Relaxed point defects in C2B9N9 (Pm)

Each is one defect in a periodic cell, named by the atoms that it adds and removes. Nearby atoms may have rearranged, and its site needn't be the most stable one. Unless it was free, the lattice is the bulk crystal's, which may come from another functional.

One B vacancy (B53C12N54, charge +1), loosely relaxed in r2SCAN+rVV10:
119
Lattice="-8.6461 0 -0.005 -0.0074 0 -9.7946 0 -12.4898 0" pbc="T T T"
C -7.274 -12.473 -9.794
C -4.402 -12.457 -9.792
C -2.948 -12.471 -9.786
C -0.079 -12.461 -9.788
C -2.201 -11.24 -9.789
C -0.785 -11.25 -9.788
N -7.19 -2.435 -9.797
C -6.526 -1.203 -9.792
C -5.113 -1.188 -9.791
C -2.202 -1.201 -9.789
C -0.788 -1.189 -9.788
B -7.213 -12.456 -6.532
N -5.772 -12.456 -6.522
B -2.89 -12.455 -6.537
N -1.449 -12.456 -6.532
N -7.934 -11.208 -6.526
B -5.053 -11.206 -6.524
N -3.611 -11.207 -6.527
B -0.729 -11.208 -6.529
B -7.214 -9.958 -6.518
N -5.774 -9.958 -6.517
B -2.892 -9.957 -6.526
N -1.45 -9.959 -6.523
N -7.935 -8.71 -6.521
B -5.055 -8.707 -6.527
N -3.612 -8.709 -6.53
B -0.729 -8.71 -6.519
B -7.213 -7.46 -6.531
N -5.774 -7.461 -6.546
B -2.892 -7.46 -6.53
N -1.45 -7.461 -6.524
N -7.935 -6.212 -6.535
B -5.055 -6.214 -6.535
N -3.612 -6.212 -6.536
B -0.73 -6.212 -6.532
B -7.214 -4.964 -6.54
N -5.773 -4.963 -6.539
B -2.892 -4.965 -6.54
N -1.45 -4.962 -6.538
N -7.935 -3.714 -6.547
B -5.054 -3.715 -6.543
N -3.612 -3.714 -6.545
B -0.73 -3.714 -6.544
B -7.214 -2.466 -6.545
N -5.773 -2.464 -6.545
B -2.891 -2.466 -6.546
N -1.45 -2.463 -6.55
N -7.933 -1.216 -6.544
B -5.052 -1.215 -6.54
N -3.61 -1.215 -6.544
B -0.729 -1.214 -6.544
B -3.651 -11.281 -3.292
N -2.211 -11.287 -3.323
B -1.515 -10.035 -3.278
B -3.725 -8.762 -3.275
N -2.235 -8.768 -3.273
B -1.459 -7.552 -3.279
N -4.333 -7.455 -3.337
B -7.857 -6.384 -3.268
N -6.408 -6.284 -3.28
N -2.155 -6.298 -3.292
B -3.616 -6.247 -3.295
N -8.592 -5.094 -3.291
B -5.709 -5.055 -3.27
B -1.408 -5.066 -3.295
N -4.287 -4.994 -3.259
B -7.911 -3.822 -3.301
N -6.474 -3.812 -3.273
B -3.567 -3.769 -3.285
N -2.124 -3.804 -3.289
N -8.638 -2.566 -3.315
B -5.755 -2.558 -3.295
N -4.315 -2.537 -3.286
B -1.431 -2.549 -3.318
B -7.934 -1.314 -3.32
N -6.495 -1.316 -3.3
B -3.61 -1.289 -3.31
N -2.17 -1.301 -3.329
B -5.791 -0.063 -3.267
N -0.03 -0.066 -3.311
N -4.353 -0.046 -3.282
B -1.474 -0.048 -3.332
B -7.98 -11.308 -3.237
N -6.533 -11.31 -3.209
N -0.07 -10.062 -3.19
N -4.386 -10.032 -3.221
N -0.005 -7.58 -3.215
B -5.821 -10.05 -3.087
B -7.964 -8.834 -3.066
N -6.599 -8.932 -2.668
N -7.167 -10.017 -0.053
B -6.431 -8.723 -0.101
C -6.521 -11.24 -0.017
C -5.099 -11.248 -0.01
B -8.63 -9.966 -0.026
B -4.302 -9.959 -0.019
N -2.844 -10.011 -0.006
N -4.994 -8.716 -0.038
B -2.112 -8.729 -0.017
N -0.676 -8.719 -0.026
B -8.604 -7.463 -0.026
N -7.168 -7.481 -0.031
B -4.284 -7.464 -0.036
N -2.842 -7.484 -0.021
B -6.446 -6.224 -0.032
N -5.005 -6.222 -0.031
B -2.124 -6.221 -0.014
N -0.683 -6.222 -0.008
B -8.61 -4.977 -0.014
N -7.17 -4.961 -0.017
B -4.288 -4.979 -0.02
N -2.846 -4.96 -0.014
B -6.447 -3.711 -0.012
N -5.01 -3.729 -0.013
B -2.124 -3.709 -0.008
N -0.687 -3.729 -0.006
B -8.633 -2.484 -0.006
B -4.311 -2.484 -0.005
N -2.86 -2.433 -0.002

One B vacancy (B53C12N54, charge -1), loosely relaxed in r2SCAN+rVV10:
119
Lattice="-8.6461 0 -0.005 -0.0074 0 -9.7946 0 -12.4898 0" pbc="T T T"
N -7.173 -10.129 -9.752
B -4.34 -9.988 -9.763
N -2.908 -10 -9.759
B -6.519 -8.843 -9.77
N -0.802 -8.807 -9.757
N -5.06 -8.75 -9.773
B -2.168 -8.74 -9.767
N -7.22 -7.554 -9.774
B -0.027 -7.606 -9.77
B -4.347 -7.5 -9.782
N -2.913 -7.486 -9.776
B -6.509 -6.283 -9.784
N -5.06 -6.25 -9.784
N -0.724 -6.277 -9.774
B -2.164 -6.249 -9.78
B -8.647 -5.017 -9.783
N -7.204 -4.997 -9.781
B -4.323 -5.005 -9.784
N -2.875 -4.974 -9.779
N -5.027 -3.751 -9.778
B -6.468 -3.736 -9.779
B -2.145 -3.711 -9.776
N -0.707 -3.738 -9.773
B -8.634 -2.471 -9.772
N -7.185 -2.455 -9.767
B -4.312 -2.49 -9.769
N -2.852 -2.429 -9.766
C -6.5 -1.216 -9.755
C -5.077 -1.207 -9.752
C -2.167 -1.178 -9.755
C -0.76 -1.143 -9.753
C -7.229 -0.004 -9.75
C -4.363 -12.471 -9.749
C -2.9 -12.454 -9.748
C -0.022 -12.384 -9.749
C -6.492 -11.261 -9.749
C -5.075 -11.28 -9.748
C -2.183 -11.175 -9.75
C -0.766 -11.178 -9.747
N -7.925 -11.244 -6.566
B -5.044 -11.243 -6.572
N -3.602 -11.243 -6.551
B -0.719 -11.242 -6.568
B -7.208 -9.995 -6.589
N -5.765 -9.995 -6.567
B -2.882 -9.995 -6.557
N -1.443 -9.996 -6.552
N -7.928 -8.745 -6.565
B -5.047 -8.748 -6.561
B -0.722 -8.749 -6.575
B -7.209 -7.5 -6.558
N -7.925 -1.252 -6.553
B -5.044 -1.248 -6.561
B -0.721 -1.248 -6.554
B -7.204 0 -6.57
N -5.763 -0.003 -6.554
B -2.881 -0.001 -6.556
N -3.605 -8.745 -6.549
N -5.767 -7.496 -6.547
B -2.884 -7.498 -6.548
N -1.444 -7.497 -6.545
B -0.725 -6.251 -6.544
N -7.929 -6.247 -6.542
B -5.048 -6.249 -6.541
N -3.606 -6.247 -6.535
B -7.209 -5 -6.54
N -5.767 -4.998 -6.533
B -2.885 -4.999 -6.538
N -1.444 -4.998 -6.533
N -7.928 -3.75 -6.538
B -5.047 -3.748 -6.54
N -3.605 -3.75 -6.536
B -0.724 -3.749 -6.538
B -7.207 -2.499 -6.547
N -5.765 -2.5 -6.543
B -2.884 -2.499 -6.544
N -1.442 -2.5 -6.54
N -3.601 -1.252 -6.546
N -1.44 -0.002 -6.545
B -5.772 -12.488 -3.304
B -7.933 -11.24 -3.298
N -6.492 -11.241 -3.304
B -3.61 -11.242 -3.298
N -2.169 -11.241 -3.297
B -5.774 -9.994 -3.285
N -4.332 -9.993 -3.288
B -1.447 -9.993 -3.281
N -0.009 -9.993 -3.298
B -7.937 -8.748 -3.271
N -6.494 -8.743 -3.274
B -3.612 -8.746 -3.275
N -2.172 -8.743 -3.274
B -5.775 -7.497 -3.266
N -4.333 -7.495 -3.265
B -1.45 -7.498 -3.26
N -0.009 -7.495 -3.263
B -7.937 -6.248 -3.263
N -6.495 -6.245 -3.261
B -3.613 -6.247 -3.262
N -2.171 -6.246 -3.258
B -5.775 -4.997 -3.265
N -4.333 -4.996 -3.263
B -1.451 -4.998 -3.261
N -0.009 -4.996 -3.258
B -7.936 -3.746 -3.274
N -6.494 -3.747 -3.268
B -3.613 -3.746 -3.275
N -2.171 -3.748 -3.268
B -5.773 -2.495 -3.287
N -4.331 -2.498 -3.29
B -1.45 -2.496 -3.284
N -0.009 -2.497 -3.281
B -7.934 -1.246 -3.301
N -6.492 -1.249 -3.306
B -3.611 -1.247 -3.301
N -2.17 -1.25 -3.302
N -4.33 -0.001 -3.314
B -1.448 0.001 -3.3
N -0.008 0 -3.307

One B vacancy (B53C12N54, charge -3), loosely relaxed in r2SCAN+rVV10:
119
Lattice="-8.6461 0 -0.005 -0.0074 0 -9.7946 0 -12.4898 0" pbc="T T T"
C -4.389 -12.475 -9.774
C -2.927 -12.48 -9.753
B -8.595 -9.987 -9.761
N -2.829 -10.021 -9.772
B -2.086 -8.746 -9.775
B -2.093 -6.244 -9.765
B -8.573 -4.991 -9.754
N -2.824 -4.977 -9.753
B -4.303 -2.5 -9.777
C -7.249 -12.486 -9.73
C -0.057 -12.484 -9.717
C -2.177 -11.258 -9.738
C -0.761 -11.268 -9.705
N -0.653 -8.735 -9.748
N -0.655 -6.234 -9.737
B -2.109 -3.728 -9.727
N -0.673 -3.74 -9.682
B -8.619 -2.493 -9.715
N -7.167 -2.451 -9.718
N -2.846 -2.452 -9.745
C -6.506 -1.214 -9.73
C -5.091 -1.209 -9.741
C -2.181 -1.21 -9.734
C -0.769 -1.21 -9.715
N -7.935 -11.247 -6.58
B -5.055 -11.244 -6.586
N -3.612 -11.248 -6.579
B -0.73 -11.246 -6.577
B -7.214 -9.995 -6.581
N -5.774 -9.999 -6.577
B -2.894 -9.996 -6.575
N -1.452 -9.999 -6.561
N -3.613 -8.751 -6.582
N -7.937 -8.749 -6.561
B -5.055 -8.746 -6.578
B -7.212 -7.501 -6.58
N -5.776 -7.502 -6.593
B -5.056 -6.259 -6.564
N -3.614 -6.251 -6.568
B -7.215 -5.009 -6.559
N -5.775 -5.005 -6.55
B -2.896 -5.009 -6.554
N -7.937 -3.756 -6.556
B -5.057 -3.76 -6.558
N -3.615 -3.754 -6.555
B -0.733 -3.757 -6.552
B -7.217 -2.508 -6.572
N -5.775 -2.506 -6.57
B -2.895 -2.507 -6.562
N -1.453 -2.505 -6.558
N -7.935 -1.257 -6.577
B -5.055 -1.255 -6.585
N -3.612 -1.257 -6.571
B -0.732 -1.255 -6.577
B -7.215 -0.005 -6.589
N -5.774 -0.007 -6.578
B -2.893 -0.005 -6.579
N -1.451 -0.007 -6.566
B -0.73 -8.749 -6.547
B -2.897 -7.502 -6.547
N -1.453 -7.502 -6.528
N -7.938 -6.253 -6.546
B -0.732 -6.255 -6.535
N -1.453 -5.003 -6.538
N -4.338 -7.49 -3.496
B -5.803 -12.485 -3.39
N -4.359 -12.484 -3.368
B -1.488 -12.472 -3.38
N -0.043 -12.483 -3.4
N -2.202 -11.224 -3.364
B -5.804 -2.502 -3.363
B -1.49 -2.503 -3.351
N -0.045 -2.495 -3.361
B -7.969 -1.244 -3.399
N -6.527 -1.25 -3.429
B -3.644 -1.244 -3.36
N -2.199 -1.243 -3.378
B -7.958 -11.233 -3.315
N -6.519 -11.246 -3.329
B -3.657 -11.209 -3.304
B -1.464 -9.97 -3.268
B -3.662 -8.672 -3.285
B -3.662 -6.31 -3.274
B -3.658 -3.772 -3.268
N -2.203 -3.753 -3.315
B -7.964 -3.749 -3.273
N -6.524 -3.739 -3.279
N -4.36 -2.496 -3.334
N -4.376 -9.981 -3.166
N -0.021 -9.984 -3.238
N -2.171 -8.736 -3.186
N -2.171 -6.246 -3.174
B -1.466 -5.011 -3.233
N -0.023 -5 -3.198
B -1.431 -7.492 -3.109
N -4.374 -5.001 -3.139
B -5.822 -10.006 -2.931
N -8.625 -7.497 -2.898
B -5.821 -4.986 -2.912
B -7.916 -8.786 -2.811
B -7.916 -6.209 -2.8
N -6.593 -8.98 -2.284
N -6.59 -6.023 -2.292
B -6.428 -8.749 -0.715
B -6.439 -6.234 -0.699
N -4.955 -8.731 -0.29
N -7.151 -7.499 -0.265
N -4.96 -6.233 -0.281
B -4.264 -7.482 -0.209
N -7.155 -10.04 -0.065
B -4.288 -9.956 -0.112
N -7.15 -4.962 -0.068
B -4.268 -5.021 -0.099
C -6.507 -11.25 -0.012
C -5.081 -11.261 -0.04
B -8.527 -7.484 -0.047
N -2.811 -7.498 -0.006
B -6.434 -3.742 -0.009
N -4.985 -3.748 -0.046

One B vacancy (B53C12N54, charge -2, atomic moments summing to 0.7 μB), loosely relaxed in r2SCAN+rVV10:
119
Lattice="-8.6461 0 -0.005 -0.0074 0 -9.7946 0 -12.4898 0" pbc="T T T"
N -5.023 -8.731 -9.756
N -7.208 -7.52 -9.75
B -4.329 -7.481 -9.767
N -2.904 -7.47 -9.76
B -6.504 -6.27 -9.768
N -5.055 -6.23 -9.771
B -2.159 -6.237 -9.766
N -0.721 -6.226 -9.761
B -8.643 -4.998 -9.771
N -7.198 -4.977 -9.768
B -4.323 -4.994 -9.77
N -2.881 -4.964 -9.765
B -6.473 -3.722 -9.765
N -5.034 -3.745 -9.763
B -2.144 -3.716 -9.761
N -0.706 -3.736 -9.761
B -8.643 -2.481 -9.757
B -4.323 -2.489 -9.752
N -7.193 -2.448 -9.752
C -7.243 -12.475 -9.723
C -2.929 -12.488 -9.729
C -0.055 -12.448 -9.722
C -5.063 -11.28 -9.729
C -0.815 -11.287 -9.713
C -6.489 -11.226 -9.721
C -2.203 -11.237 -9.724
N -7.135 -10.073 -9.708
B -4.309 -9.982 -9.743
N -2.876 -10.007 -9.734
B -6.485 -8.816 -9.743
B -2.118 -8.726 -9.744
N -0.76 -8.724 -9.725
B -0.033 -7.552 -9.748
N -2.868 -2.453 -9.747
C -6.52 -1.197 -9.736
C -5.099 -1.216 -9.734
C -2.186 -1.208 -9.735
C -0.778 -1.191 -9.733
C -4.379 0.001 -9.732
N -7.922 -11.248 -6.614
B -5.04 -11.246 -6.609
N -3.598 -11.247 -6.578
B -0.716 -11.245 -6.624
B -7.206 -9.998 -6.65
N -5.762 -9.999 -6.604
B -2.877 -9.999 -6.597
N -1.44 -9.999 -6.599
B -5.044 -8.753 -6.593
B -0.719 -8.753 -6.638
N -7.925 -8.748 -6.61
N -3.602 -8.749 -6.574
B -7.209 -7.506 -6.594
N -5.765 -7.501 -6.566
B -2.881 -7.503 -6.574
N -1.442 -7.5 -6.573
N -7.928 -6.251 -6.559
B -5.047 -6.255 -6.555
B -0.724 -6.255 -6.566
B -7.209 -5.005 -6.552
B -7.206 -2.502 -6.559
B -2.883 -2.502 -6.553
N -7.923 -1.256 -6.57
B -5.043 -1.251 -6.58
N -3.6 -1.256 -6.557
B -0.719 -1.251 -6.577
B -7.203 -0.002 -6.607
N -5.761 -0.007 -6.578
B -2.877 -0.004 -6.584
N -1.438 -0.007 -6.571
N -3.605 -6.251 -6.543
N -5.766 -5.002 -6.538
B -2.885 -5.004 -6.545
N -1.443 -5.001 -6.537
N -7.927 -3.754 -6.542
B -5.047 -3.752 -6.546
N -3.605 -3.754 -6.537
B -0.723 -3.753 -6.545
N -5.764 -2.505 -6.549
N -1.442 -2.505 -6.544
B -5.775 -12.487 -3.293
B -1.451 -12.488 -3.287
B -7.937 -11.239 -3.281
N -6.495 -11.242 -3.294
B -3.612 -11.241 -3.287
N -2.172 -11.241 -3.288
B -5.777 -9.994 -3.273
N -4.335 -9.993 -3.283
B -1.449 -9.993 -3.265
N -0.012 -9.994 -3.287
B -7.94 -8.749 -3.255
N -6.497 -8.744 -3.268
B -3.614 -8.747 -3.268
N -2.174 -8.743 -3.27
B -5.778 -7.499 -3.261
N -4.336 -7.495 -3.266
B -1.452 -7.499 -3.251
N -0.012 -7.495 -3.261
B -7.94 -6.25 -3.261
N -6.497 -6.246 -3.265
B -3.615 -6.249 -3.261
N -2.174 -6.246 -3.258
B -5.778 -4.998 -3.267
N -4.335 -4.996 -3.267
B -1.454 -4.999 -3.261
N -0.012 -4.996 -3.263
B -7.939 -3.747 -3.276
N -6.496 -3.747 -3.273
B -3.616 -3.747 -3.275
N -2.173 -3.748 -3.27
B -5.776 -2.495 -3.286
N -4.334 -2.499 -3.291
B -1.453 -2.496 -3.281
N -0.011 -2.498 -3.283
B -7.936 -1.245 -3.293
N -6.495 -1.25 -3.302
B -3.613 -1.246 -3.294
N -2.172 -1.25 -3.297
N -4.333 -0.001 -3.307
N -0.011 -0.001 -3.299

One C vacancy (B54C11N54, charge +2), loosely relaxed in r2SCAN+rVV10:
119
Lattice="-8.6461 0 -0.005 -0.0074 0 -9.7946 0 -12.4898 0" pbc="T T T"
N -5.769 -12.488 -6.532
N -1.446 -12.487 -6.528
N -7.931 -11.238 -6.54
B -5.05 -11.241 -6.534
N -3.608 -11.238 -6.548
B -0.726 -11.24 -6.527
B -7.212 -9.99 -6.53
N -5.77 -9.99 -6.547
B -2.887 -9.989 -6.527
N -1.447 -9.99 -6.533
N -7.931 -8.74 -6.536
B -5.05 -8.74 -6.525
N -3.609 -8.74 -6.531
B -0.727 -8.741 -6.52
B -7.211 -7.49 -6.523
N -5.769 -7.492 -6.529
B -2.887 -7.49 -6.515
N -1.446 -7.492 -6.52
N -7.931 -6.242 -6.528
B -5.049 -6.242 -6.517
N -3.608 -6.243 -6.519
B -0.727 -6.242 -6.515
B -7.209 -4.994 -6.523
N -5.768 -4.993 -6.525
B -2.887 -4.994 -6.515
N -1.446 -4.993 -6.52
N -7.931 -3.745 -6.535
B -5.048 -3.745 -6.522
N -3.607 -3.745 -6.526
B -0.727 -3.745 -6.52
B -7.211 -2.497 -6.526
N -5.769 -2.495 -6.536
B -2.887 -2.496 -6.521
N -1.446 -2.495 -6.53
N -7.93 -1.247 -6.538
B -5.048 -1.247 -6.526
N -3.607 -1.246 -6.534
B -0.726 -1.247 -6.526
B -7.211 0.001 -6.529
B -2.886 0.001 -6.53
B -7.929 -11.243 -3.273
B -3.602 -11.244 -3.262
N -2.163 -11.24 -3.267
B -1.444 -9.992 -3.258
B -7.928 -3.747 -3.253
B -3.604 -3.747 -3.254
N -8.647 -2.497 -3.252
B -5.765 -2.498 -3.261
B -1.444 -2.497 -3.268
B -7.928 -1.248 -3.28
N -6.485 -1.249 -3.253
B -3.603 -1.249 -3.281
N -2.163 -1.249 -3.277
N -8.647 0 -3.287
B -5.765 -0.001 -3.269
N -4.324 0.001 -3.265
B -1.442 -0.001 -3.291
N -6.486 -11.241 -3.24
B -5.768 -9.992 -3.234
N -4.325 -9.993 -3.198
N -0.002 -9.993 -3.236
B -7.93 -8.742 -3.243
N -6.487 -8.743 -3.207
B -3.604 -8.741 -3.23
N -2.164 -8.743 -3.223
B -5.766 -7.492 -3.231
N -4.325 -7.494 -3.216
B -1.443 -7.493 -3.239
N -0.002 -7.494 -3.225
B -7.928 -6.244 -3.243
N -6.487 -6.245 -3.226
B -3.605 -6.244 -3.239
N -2.164 -6.245 -3.227
B -5.766 -4.996 -3.243
N -4.325 -4.995 -3.232
B -1.443 -4.996 -3.244
N -0.002 -4.995 -3.23
N -6.486 -3.746 -3.232
N -2.163 -3.746 -3.238
N -4.324 -2.497 -3.25
B -4.285 -9.961 -0.057
B -6.477 -8.749 -0.05
C -7.266 -12.484 -0.033
C -2.946 -12.473 -0.021
C -0.095 -12.486 -0.017
C -6.622 -11.259 -0.046
C -2.19 -11.276 -0.024
C -0.795 -11.273 -0.02
N -7.178 -10.057 -0.046
N -2.884 -10.068 -0.034
B -0.03 -9.986 -0.037
N -5.042 -8.8 -0.042
B -2.148 -8.757 -0.032
N -0.709 -8.746 -0.029
B -8.632 -7.491 -0.035
N -7.184 -7.515 -0.035
B -4.299 -7.503 -0.032
N -2.868 -7.519 -0.024
N -5.021 -6.26 -0.024
B -6.46 -6.245 -0.032
B -2.138 -6.248 -0.022
N -0.695 -6.248 -0.021
B -8.618 -5.001 -0.03
N -7.174 -4.981 -0.028
B -4.293 -5.004 -0.022
N -2.856 -4.987 -0.015
B -6.447 -3.736 -0.031
N -5.017 -3.739 -0.02
B -2.129 -3.739 -0.019
N -0.693 -3.749 -0.02
B -4.308 -2.497 -0.021
B -0.008 -2.502 -0.024
N -7.181 -2.434 -0.032
N -2.864 -2.447 -0.014
C -6.542 -1.232 -0.036
C -5.115 -1.158 -0.024
C -2.204 -1.235 -0.014
C -0.787 -1.207 -0.01
C -4.354 -0.045 -0.029

One C vacancy (B54C11N54, charge -2), loosely relaxed in r2SCAN+rVV10:
119
Lattice="-8.6461 0 -0.005 -0.0074 0 -9.7946 0 -12.4898 0" pbc="T T T"
B -4.363 -7.595 -9.756
N -2.902 -7.53 -9.753
B -0.019 -7.466 -9.758
N -7.228 -7.44 -9.757
B -2.18 -6.265 -9.763
B -6.474 -6.21 -9.763
N -5.033 -6.246 -9.759
N -0.728 -6.212 -9.762
B -8.627 -4.97 -9.766
B -4.307 -4.988 -9.762
N -2.861 -4.971 -9.76
N -7.179 -4.934 -9.761
B -6.434 -3.671 -9.756
N -4.994 -3.704 -9.757
B -2.118 -3.708 -9.758
N -0.674 -3.716 -9.755
B -4.276 -2.425 -9.75
C -2.852 -12.479 -9.73
C -8.638 -12.44 -9.729
C -7.176 -12.389 -9.728
C -4.279 -12.349 -9.736
C -2.125 -11.245 -9.725
C -0.718 -11.248 -9.723
C -6.476 -11.11 -9.731
B -4.948 -10.971 -9.744
N -2.852 -10.113 -9.726
B -8.652 -9.942 -9.74
N -7.239 -9.939 -9.733
N -5.104 -8.814 -9.741
B -2.199 -8.827 -9.747
B -6.484 -8.7 -9.747
N -0.74 -8.709 -9.748
B -8.583 -2.456 -9.748
N -7.13 -2.396 -9.743
N -2.819 -2.431 -9.747
C -2.123 -1.188 -9.734
C -0.703 -1.18 -9.728
C -6.441 -1.123 -9.733
C -5.033 -1.099 -9.737
B -2.864 -12.488 -6.601
N -7.907 -11.241 -6.581
B -5.026 -11.243 -6.627
N -3.584 -11.243 -6.596
B -0.702 -11.243 -6.599
B -7.187 -9.995 -6.594
N -5.749 -9.993 -6.589
B -2.868 -9.996 -6.618
N -1.425 -9.993 -6.584
N -7.912 -8.742 -6.564
B -5.029 -8.749 -6.606
N -3.588 -8.743 -6.585
B -0.707 -8.748 -6.575
B -7.191 -7.497 -6.561
N -5.751 -7.495 -6.557
B -2.871 -7.5 -6.572
B -5.032 -6.249 -6.554
B -7.19 -2.496 -6.56
N -5.749 -2.5 -6.552
B -2.868 -2.495 -6.559
N -7.907 -1.251 -6.564
N -3.585 -1.251 -6.572
B -5.028 -1.245 -6.59
B -0.703 -1.246 -6.579
B -7.185 0.001 -6.595
N -5.747 -0.002 -6.577
N -1.422 -0.002 -6.57
N -1.428 -7.495 -6.55
N -7.913 -6.245 -6.535
N -3.59 -6.246 -6.543
B -0.709 -6.248 -6.542
B -7.193 -4.997 -6.541
N -5.751 -4.997 -6.533
B -2.87 -4.998 -6.541
N -1.428 -4.997 -6.528
N -7.912 -3.749 -6.536
B -5.031 -3.746 -6.547
N -3.589 -3.749 -6.537
B -0.708 -3.745 -6.541
N -1.426 -2.499 -6.547
B -7.956 -11.248 -3.301
N -6.517 -11.246 -3.317
B -3.636 -11.247 -3.296
N -2.194 -11.247 -3.299
B -5.795 -10.001 -3.288
N -4.356 -9.999 -3.305
B -1.475 -10.001 -3.277
N -0.033 -9.998 -3.287
B -7.958 -8.753 -3.274
B -3.638 -8.755 -3.267
N -6.518 -8.749 -3.278
N -2.195 -8.749 -3.271
B -5.797 -7.505 -3.261
N -4.356 -7.501 -3.267
B -1.475 -7.504 -3.259
N -0.033 -7.5 -3.261
B -7.959 -6.253 -3.261
N -6.517 -6.251 -3.26
B -3.637 -6.255 -3.259
N -2.194 -6.251 -3.259
B -5.797 -5.003 -3.262
N -4.355 -5.002 -3.263
B -1.475 -5.003 -3.261
N -0.032 -5.002 -3.26
B -7.959 -3.751 -3.275
N -6.517 -3.753 -3.272
B -3.636 -3.751 -3.272
N -2.194 -3.753 -3.269
B -5.797 -2.5 -3.287
N -4.355 -2.504 -3.291
B -1.474 -2.5 -3.283
N -0.032 -2.504 -3.288
B -7.957 -1.251 -3.301
N -6.517 -1.255 -3.31
N -2.193 -1.256 -3.303
B -3.635 -1.25 -3.301
B -5.795 -0.004 -3.308
N -4.355 -0.006 -3.327
B -1.474 -0.004 -3.296
N -0.032 -0.006 -3.311

One C vacancy (B54C11N54, charge -4), loosely relaxed in r2SCAN+rVV10:
119
Lattice="-8.6461 0 -0.005 -0.0074 0 -9.7946 0 -12.4898 0" pbc="T T T"
B -4.053 -10.32 -9.793
N -2.72 -7.432 -9.793
N -0.602 -3.664 -9.779
C -7.174 -12.329 -9.747
B -8.422 -9.886 -9.685
B -1.97 -8.687 -9.679
N -0.527 -8.644 -9.713
N -2.757 -2.284 -9.723
C -2.624 -12.294 -9.596
N -2.625 -9.963 -9.569
C -2.002 -1.091 -9.615
C -8.536 -12.434 -9.54
C -0.505 -11.164 -9.471
C -1.865 -11.128 -9.478
B -6.365 -3.647 -9.542
C -0.605 -1.159 -9.521
B -8.488 -2.474 -9.424
N -7.143 -2.615 -8.916
B -7.088 -2.551 -7.292
N -7.825 -3.837 -6.779
N -5.634 -2.574 -6.831
N -7.814 -1.314 -6.759
B -7.115 -5.056 -6.691
N -5.662 -5.073 -6.7
B -4.943 -3.798 -6.715
B -0.594 -3.823 -6.655
B -4.931 -1.334 -6.732
N -5.649 -0.078 -6.664
B -4.936 -11.333 -6.595
B -7.11 -7.574 -6.563
N -5.667 -7.571 -6.581
N -7.829 -6.327 -6.584
B -4.95 -6.315 -6.625
N -3.505 -6.323 -6.576
B -0.623 -6.323 -6.56
B -2.781 -5.067 -6.582
N -1.34 -5.078 -6.569
N -3.492 -3.825 -6.604
B -2.763 -2.57 -6.614
N -1.324 -2.577 -6.626
N -3.483 -1.327 -6.589
B -0.582 -1.321 -6.623
B -7.095 -0.093 -6.646
N -7.813 -11.32 -6.467
N -3.491 -11.319 -6.491
B -0.606 -11.328 -6.45
B -7.098 -10.083 -6.501
N -5.659 -10.069 -6.535
B -2.778 -10.081 -6.477
N -7.825 -8.823 -6.503
B -4.946 -8.827 -6.549
N -3.503 -8.822 -6.511
B -0.622 -8.828 -6.478
B -2.789 -7.575 -6.535
N -1.346 -7.575 -6.514
B -2.765 -0.082 -6.517
N -1.335 -10.069 -6.415
N -1.325 -0.08 -6.449
N -6.763 -6.263 -3.371
B -6.045 -5.006 -3.375
N -4.601 -5.014 -3.372
N -0.279 -5.015 -3.353
N -6.763 -3.768 -3.361
B -8.202 -8.767 -3.267
N -6.763 -8.759 -3.295
B -6.046 -7.518 -3.335
N -4.602 -7.512 -3.322
B -1.724 -7.517 -3.286
N -0.279 -7.51 -3.298
B -8.206 -6.261 -3.349
B -3.886 -6.262 -3.344
N -2.44 -6.263 -3.33
B -1.722 -5.006 -3.341
B -8.202 -3.757 -3.35
N -2.438 -3.763 -3.329
B -3.887 -3.748 -3.323
N -4.598 -2.518 -3.254
B -1.716 -2.504 -3.274
N -0.277 -2.518 -3.296
N -2.428 -11.259 -3.151
B -6.05 -10.034 -3.171
N -4.602 -10.008 -3.175
B -1.716 -10.02 -3.192
N -0.276 -10.005 -3.207
B -3.89 -8.776 -3.238
N -2.441 -8.761 -3.232
B -6.049 -2.5 -3.236
B -8.182 -1.273 -3.159
N -2.431 -1.266 -3.194
B -8.179 -11.259 -3.116
B -3.886 -11.283 -3.085
N -6.771 -1.298 -3.064
B -3.889 -1.244 -3.131
N -4.593 -0.018 -3.067
B -1.703 -0.019 -3.139
N -0.267 -0.019 -3.113
N -6.768 -11.245 -3.036
B -6.046 -0.035 -2.542
C -6.029 -0.055 -0.861
C -4.787 -0.654 -0.27
C -3.959 -11.969 -0.051
C -6.447 -11.216 -0.074
N -7.004 -9.924 -0.109
N -4.806 -8.838 -0.108
B -6.236 -8.724 -0.135
B -4.156 -7.508 -0.071
B -8.457 -7.413 -0.051
N -7.004 -7.444 -0.12
B -6.316 -6.172 -0.118
N -4.873 -6.179 -0.1
N -0.572 -6.167 -0.065
B -2.031 -6.143 -0.055
N -7.055 -4.924 -0.061
N -2.758 -4.865 -0.09
B -4.212 -4.831 -0.092
B -4.258 -2.099 -0.073
B -8.507 -4.913 -0.039
B -2.045 -3.576 -0.018
N -4.929 -3.535 -0.039
